Relaxed point defects in Tl4Ti3S14 (C2/c)

Each is one defect in a periodic cell, named by the atoms that it adds and removes. Nearby atoms may have rearranged, and its site needn't be the most stable one. Unless it was free, the lattice is the bulk crystal's, which may come from another functional.

One S vacancy (S55Ti12Tl16, charge -3, atomic moments summing to 0.8 μB), relaxed in HSE06:
83
Lattice="10.1777 -4.0034 0.08 5.8513 4.0034 11.9286 -4.3264 -8.0068 11.8486" pbc="T T T"
S 6.801 -3.582 1.319
S 1.162 -1.255 2.384
S 6.942 -5.268 3.59
S 4.096 -1.622 4.741
S 7.645 -6.756 4.807
S 11.456 -3.548 4.775
Tl 7.168 -2.095 4.878
Ti 1.707 -1.974 4.901
S 9.766 -4.673 5.041
S 4.61 -4.236 7.062
S 1.743 -2.439 7.128
Ti 4.117 -1.718 7.122
Tl 1.585 -5.331 7.281
Tl 11.527 -1.438 7.336
S 6.387 -0.493 7.332
S 6.627 -3.914 7.355
S 5.742 -8.15 7.524
S 3.262 0.318 7.902
S 3.775 -7.84 7.974
Tl 8.991 -5.727 7.954
S 9.15 -2.669 8.406
Ti 6.916 -2.04 8.92
Ti 6.908 -9.955 8.951
Tl 5.263 1.563 9.438
S 4.639 -2.715 9.45
Tl 5.274 -5.74 9.937
S -0.053 -4.005 9.909
S 10.081 0.108 10.062
Tl 2.03 -1.111 10.186
S 8.14 -8.234 10.379
S 8.107 -0.26 10.433
S 1.843 -6.426 10.648
S 5.379 -9.239 10.693
S 5.401 -1.287 10.71
Tl 2.101 -9.347 10.8
Ti -0.594 -6.093 10.849
S 12.037 -2.279 10.764
Ti 9.586 -2.115 10.838
S -2.689 -7.367 10.921
S 9.231 -4.572 11.067
S 7.547 -3.423 11.125
S 4.147 -4.705 12.748
Ti 2.076 -6.028 12.9
S 2.435 -3.6 12.914
S 14.332 -0.697 12.888
Ti 12.251 -1.985 13.016
S 6.322 -6.717 13.142
S -0.385 -5.747 13.104
S 6.325 1.286 13.074
S 9.815 -1.715 13.17
Tl 9.603 1.186 13.218
Tl 9.622 -6.75 13.365
S 3.574 0.175 13.438
S 3.576 -7.822 13.504
Tl 6.638 -10.078 13.75
Tl 6.698 -1.984 13.687
S 1.61 -8.095 13.951
S 11.784 -4.102 13.985
S 6.972 -5.221 14.363
Ti 4.748 -6.005 14.864
Ti 4.818 1.928 14.862
S 2.542 -5.16 15.321
S 8.028 -0.09 15.862
S 7.878 -8.068 15.979
Tl 2.911 -1.978 16.039
S 6.043 0.168 16.276
S 5.899 -7.752 16.363
S 3.171 -6.598 16.612
Tl 10.19 -2.634 16.641
S 9.85 -5.621 16.658
S 7.082 -3.511 16.687
Tl -0.055 -6.793 16.888
Ti 7.408 -5.923 16.876
S 5.348 -4.575 16.911
S 1.921 -3.319 18.743
Ti 10.059 -5.941 18.931
S 10.332 -8.324 19.054
S 7.614 -6.214 19.125
S 4.154 -1.305 19.059
Tl 4.487 -6.055 19.646
S 4.767 -2.823 20.271
S 10.538 -6.716 21.394
S 4.843 -4.501 22.614
